Relaxed structures: F-43m BeS(110) on F-43m InP(110)

3 cells of BeS(110) on 2 of InP(110), with [1-1-2] along [001]; the film is strained by −1.2% and −1.2% in the plane and +0.8% along its normal. The learned potential PET-MAD placed the film on the substrate, for up to three pairs of terminations. DFT then relaxed up to 6 Å on each side of the interface, with the rest of the substrate held and the rest of the film rigid, and the same atoms of each slab alone.

The interface (33 Be, 22 In, 22 P and 33 S atoms), relaxed in r2SCAN+rVV10:
110
Lattice="0 5.886 0 -8.3241 0 0 0 0 56" pbc="T T F"
P -6.245 4.235 7.542
P -2.083 4.235 7.542
In -4.165 5.468 8.203
In -0.003 5.468 8.203
In -6.24 2.93 9.762
In -2.079 2.93 9.762
P -8.322 1.466 9.862
P -4.16 1.466 9.862
P -6.242 4.383 11.896
P -2.08 4.383 11.896
In -8.322 5.865 11.956
In -4.16 5.865 11.956
P -4.162 1.472 14.002
P 0 1.472 14.002
In -6.243 2.943 14.002
In -2.081 2.943 14.002
In -4.162 0 16.083
In 0 0 16.083
P -6.243 4.415 16.083
P -2.081 4.415 16.083
P -4.162 1.472 18.164
P 0 1.472 18.164
In -6.243 2.943 18.164
In -2.081 2.943 18.164
In -4.162 0 20.245
In 0 0 20.245
P -6.243 4.415 20.245
P -2.081 4.415 20.245
P -4.162 1.472 22.326
P 0 1.472 22.326
In -6.243 2.943 22.326
In -2.081 2.943 22.326
P -6.256 4.478 24.33
In -4.108 5.864 24.371
In -0.067 5.883 24.405
P -2.084 4.331 24.501
In -6.292 2.94 26.328
P -4.177 1.512 26.426
P -0.029 1.471 26.509
In -2.081 2.956 26.737
In -4.314 5.535 28.085
In -8.213 5.611 28.339
P -6.281 4.07 28.542
P -2.119 4.541 28.816
S -7.254 0.221 31.034
S -1.727 1.996 30.991
Be -2.441 3.927 30.992
S -4.49 4.022 31.153
Be -8.135 1.963 31.491
Be -5.313 5.782 31.547
S -1.707 5.019 32.737
Be -2.353 1.113 32.761
Be -7.982 5.094 32.794
S -4.455 1.145 32.869
S -7.244 3.144 32.858
Be -5.144 3.11 32.851
S -7.256 0.165 34.542
S -1.705 2.102 34.539
Be -2.371 4.086 34.517
Be -5.162 0.157 34.586
Be -7.953 2.136 34.578
S -4.465 4.081 34.583
S -4.472 1.139 36.283
Be -2.386 1.147 36.283
S -7.247 3.101 36.283
Be -5.16 3.109 36.283
Be -7.935 5.071 36.283
S -1.698 5.063 36.283
S -7.247 0.158 38.016
Be -5.16 0.166 38.016
Be -7.935 2.128 38.016
S -1.698 2.12 38.016
S -4.472 4.082 38.016
Be -2.386 4.09 38.016
S -4.472 1.139 39.749
Be -2.386 1.147 39.749
S -7.247 3.101 39.749
Be -5.16 3.109 39.749
Be -7.935 5.071 39.749
S -1.698 5.063 39.749
S -7.247 0.158 41.481
Be -5.16 0.166 41.481
Be -7.935 2.128 41.481
S -1.698 2.12 41.481
S -4.472 4.082 41.481
Be -2.386 4.09 41.481
S -4.472 1.139 43.214
Be -2.386 1.147 43.214
S -7.247 3.101 43.214
Be -5.16 3.109 43.214
Be -7.935 5.071 43.214
S -1.698 5.063 43.214
Be -5.163 0.162 44.917
Be -7.938 2.124 44.917
Be -2.388 4.086 44.917
S -7.251 0.152 44.951
S -1.702 2.114 44.951
S -4.477 4.076 44.951
S -4.471 1.14 46.653
Be -2.384 1.148 46.718
S -7.246 3.102 46.653
Be -5.159 3.11 46.718
Be -7.933 5.072 46.718
S -1.696 5.064 46.653
Be -8.133 1.851 47.99
Be -2.584 3.813 47.99
Be -5.358 5.775 47.99
S -7.288 0.103 48.49
S -1.739 2.065 48.49
S -4.514 4.027 48.49

The strained slab of F-43m BeS(110) alone (33 Be and 33 S atoms), relaxed in r2SCAN+rVV10:
66
Lattice="0 5.886 0 -8.3241 0 0 0 0 30.72" pbc="T T F"
S -7.293 0.111 6.609
S -1.743 2.073 6.609
S -4.518 4.035 6.609
Be -8.13 1.87 7.087
Be -2.581 3.832 7.087
Be -5.355 5.794 7.087
S -4.482 1.143 8.448
Be -2.393 1.153 8.376
S -7.256 3.105 8.448
Be -5.168 3.115 8.376
Be -7.943 5.077 8.376
S -1.707 5.067 8.448
S -7.263 0.152 10.158
Be -5.174 0.164 10.185
Be -7.948 2.126 10.185
S -1.714 2.114 10.158
S -4.488 4.077 10.158
Be -2.399 4.088 10.185
S -4.482 1.142 11.893
Be -2.395 1.15 11.893
S -7.257 3.104 11.893
Be -5.17 3.112 11.893
Be -7.945 5.074 11.893
S -1.707 5.066 11.893
S -7.257 0.161 13.626
Be -5.17 0.169 13.626
Be -7.945 2.131 13.626
S -1.707 2.123 13.626
S -4.482 4.085 13.626
Be -2.395 4.093 13.626
S -4.482 1.142 15.359
Be -2.395 1.15 15.359
S -7.257 3.104 15.359
Be -5.17 3.112 15.359
Be -7.945 5.074 15.359
S -1.707 5.066 15.359
S -7.257 0.161 17.092
Be -5.17 0.169 17.092
Be -7.945 2.131 17.092
S -1.707 2.123 17.092
S -4.482 4.085 17.092
Be -2.395 4.093 17.092
S -4.482 1.142 18.825
Be -2.395 1.15 18.825
S -7.257 3.104 18.825
Be -5.17 3.112 18.825
Be -7.945 5.074 18.825
S -1.707 5.066 18.825
Be -5.173 0.165 20.527
Be -7.947 2.127 20.527
Be -2.398 4.089 20.527
S -7.261 0.154 20.561
S -1.712 2.116 20.561
S -4.486 4.078 20.561
S -4.481 1.143 22.263
Be -2.394 1.151 22.328
S -7.255 3.105 22.263
Be -5.168 3.113 22.328
Be -7.943 5.075 22.328
S -1.706 5.067 22.263
Be -8.143 1.854 23.601
Be -2.593 3.816 23.601
Be -5.368 5.778 23.601
S -7.298 0.106 24.101
S -1.749 2.068 24.101
S -4.524 4.03 24.101
